Relaxed structures: Ir(111) on Sb2O3(100) (valentinite structure)

The metal film is strained to fit the substrate, and the learned potential PET-MAD placed it. DFT then relaxed the substrate's upper half and the film's two nearest planes, with the rest of the film rigid.

The substrate's slab alone (48 O and 32 Sb atoms), relaxed in r2SCAN+rVV10:
80
Lattice="0 5.3895 0 -24.7332 0 0 0 0 29.2585" pbc="T T F"
Sb -23.117 0.977 5.501
Sb -10.75 0.977 5.501
Sb -20.172 3.672 5.5
Sb -7.805 3.672 5.5
O -19.229 1.998 6.046
O -6.862 1.998 6.046
O -24.06 4.693 6.047
O -11.693 4.693 6.047
O -21.497 0.167 6.309
O -9.131 0.167 6.309
O -21.792 2.862 6.309
O -9.425 2.862 6.309
O -24.001 1.888 7.042
O -11.635 1.888 7.042
O -19.285 4.584 7.04
O -6.919 4.584 7.04
Sb -20.017 0.999 7.525
Sb -7.651 0.999 7.525
Sb -23.271 3.694 7.527
Sb -10.904 3.694 7.527
Sb -13.944 1.716 7.853
Sb -1.578 1.716 7.853
Sb -16.975 4.412 7.855
Sb -4.608 4.412 7.855
O -17.837 0.794 8.401
O -5.47 0.794 8.401
O -13.083 3.489 8.399
O -0.717 3.489 8.399
O -15.448 2.593 8.913
O -3.081 2.593 8.913
O -15.473 5.287 8.916
O -3.106 5.287 8.916
O -13.091 0.786 9.392
O -0.725 0.786 9.392
O -17.828 3.481 9.393
O -5.461 3.481 9.393
Sb -16.975 1.731 9.948
Sb -4.608 1.731 9.948
Sb -13.942 4.426 9.948
Sb -1.575 4.426 9.948
Sb -23.115 0.967 10.378
Sb -10.748 0.967 10.378
Sb -20.171 3.66 10.38
Sb -7.805 3.66 10.38
O -19.285 1.918 10.925
O -6.918 1.918 10.925
O -24.001 4.613 10.921
O -11.635 4.613 10.921
O -21.596 0.095 11.398
O -9.229 0.095 11.398
O -21.692 2.79 11.396
O -9.326 2.79 11.396
O -24.023 1.887 11.918
O -11.656 1.887 11.918
O -19.266 4.579 11.922
O -6.899 4.579 11.922
Sb -20.093 0.972 12.475
Sb -7.726 0.972 12.475
Sb -23.192 3.668 12.472
Sb -10.826 3.668 12.472
Sb -13.827 1.678 12.742
Sb -1.46 1.678 12.742
Sb -17.094 4.371 12.743
Sb -4.728 4.371 12.743
O -17.817 0.791 13.238
O -5.45 0.791 13.238
O -13.106 3.488 13.235
O -0.74 3.488 13.235
O -15.306 2.514 13.966
O -2.94 2.514 13.966
O -15.616 5.209 13.968
O -3.25 5.209 13.968
O -13.051 0.675 14.227
O -0.684 0.675 14.227
O -17.871 3.368 14.229
O -5.504 3.368 14.229
Sb -16.92 1.7 14.778
Sb -4.554 1.7 14.778
Sb -14 4.396 14.777
Sb -1.634 4.396 14.777

The strained film alone (80 Ir atoms), relaxed in r2SCAN+rVV10:
80
Lattice="0 5.3895 0 -24.7332 0 0 0 0 29.2585" pbc="T T F"
Ir -24.054 0.607 17.163
Ir -19.108 0.607 17.163
Ir -14.161 0.607 17.163
Ir -9.215 0.607 17.163
Ir -4.268 0.607 17.163
Ir -21.581 1.954 17.163
Ir -16.634 1.954 17.163
Ir -11.688 1.954 17.163
Ir -6.741 1.954 17.163
Ir -1.795 1.954 17.163
Ir -24.054 3.302 17.163
Ir -19.108 3.302 17.163
Ir -14.161 3.302 17.163
Ir -9.215 3.302 17.163
Ir -4.268 3.302 17.163
Ir -21.581 4.649 17.163
Ir -16.634 4.649 17.163
Ir -11.688 4.649 17.163
Ir -6.741 4.649 17.163
Ir -1.795 4.649 17.163
Ir -22.436 0.608 19.305
Ir -17.489 0.608 19.305
Ir -12.543 0.608 19.305
Ir -7.596 0.608 19.305
Ir -2.649 0.608 19.305
Ir -19.963 1.956 19.305
Ir -15.016 1.956 19.305
Ir -10.069 1.956 19.305
Ir -5.123 1.956 19.305
Ir -0.176 1.956 19.305
Ir -22.436 3.303 19.305
Ir -17.489 3.303 19.305
Ir -12.543 3.303 19.305
Ir -7.596 3.303 19.305
Ir -2.649 3.303 19.305
Ir -19.963 4.65 19.305
Ir -15.016 4.65 19.305
Ir -10.069 4.65 19.305
Ir -5.123 4.65 19.305
Ir -0.176 4.65 19.305
Ir -20.812 0.61 21.46
Ir -15.865 0.61 21.46
Ir -10.919 0.61 21.46
Ir -5.972 0.61 21.46
Ir -1.025 0.61 21.46
Ir -23.285 1.957 21.46
Ir -18.339 1.957 21.46
Ir -13.392 1.957 21.46
Ir -8.445 1.957 21.46
Ir -3.499 1.957 21.46
Ir -20.812 3.305 21.46
Ir -15.865 3.305 21.46
Ir -10.919 3.305 21.46
Ir -5.972 3.305 21.46
Ir -1.025 3.305 21.46
Ir -23.285 4.652 21.46
Ir -18.339 4.652 21.46
Ir -13.392 4.652 21.46
Ir -8.445 4.652 21.46
Ir -3.499 4.652 21.46
Ir -24.11 0.61 23.673
Ir -19.163 0.61 23.673
Ir -14.216 0.61 23.673
Ir -9.27 0.61 23.673
Ir -4.323 0.61 23.673
Ir -21.636 1.957 23.673
Ir -16.69 1.957 23.673
Ir -11.743 1.957 23.673
Ir -6.797 1.957 23.673
Ir -1.85 1.957 23.673
Ir -24.11 3.305 23.673
Ir -19.163 3.305 23.673
Ir -14.216 3.305 23.673
Ir -9.27 3.305 23.673
Ir -4.323 3.305 23.673
Ir -21.636 4.652 23.673
Ir -16.69 4.652 23.673
Ir -11.743 4.652 23.673
Ir -6.797 4.652 23.673
Ir -1.85 4.652 23.673
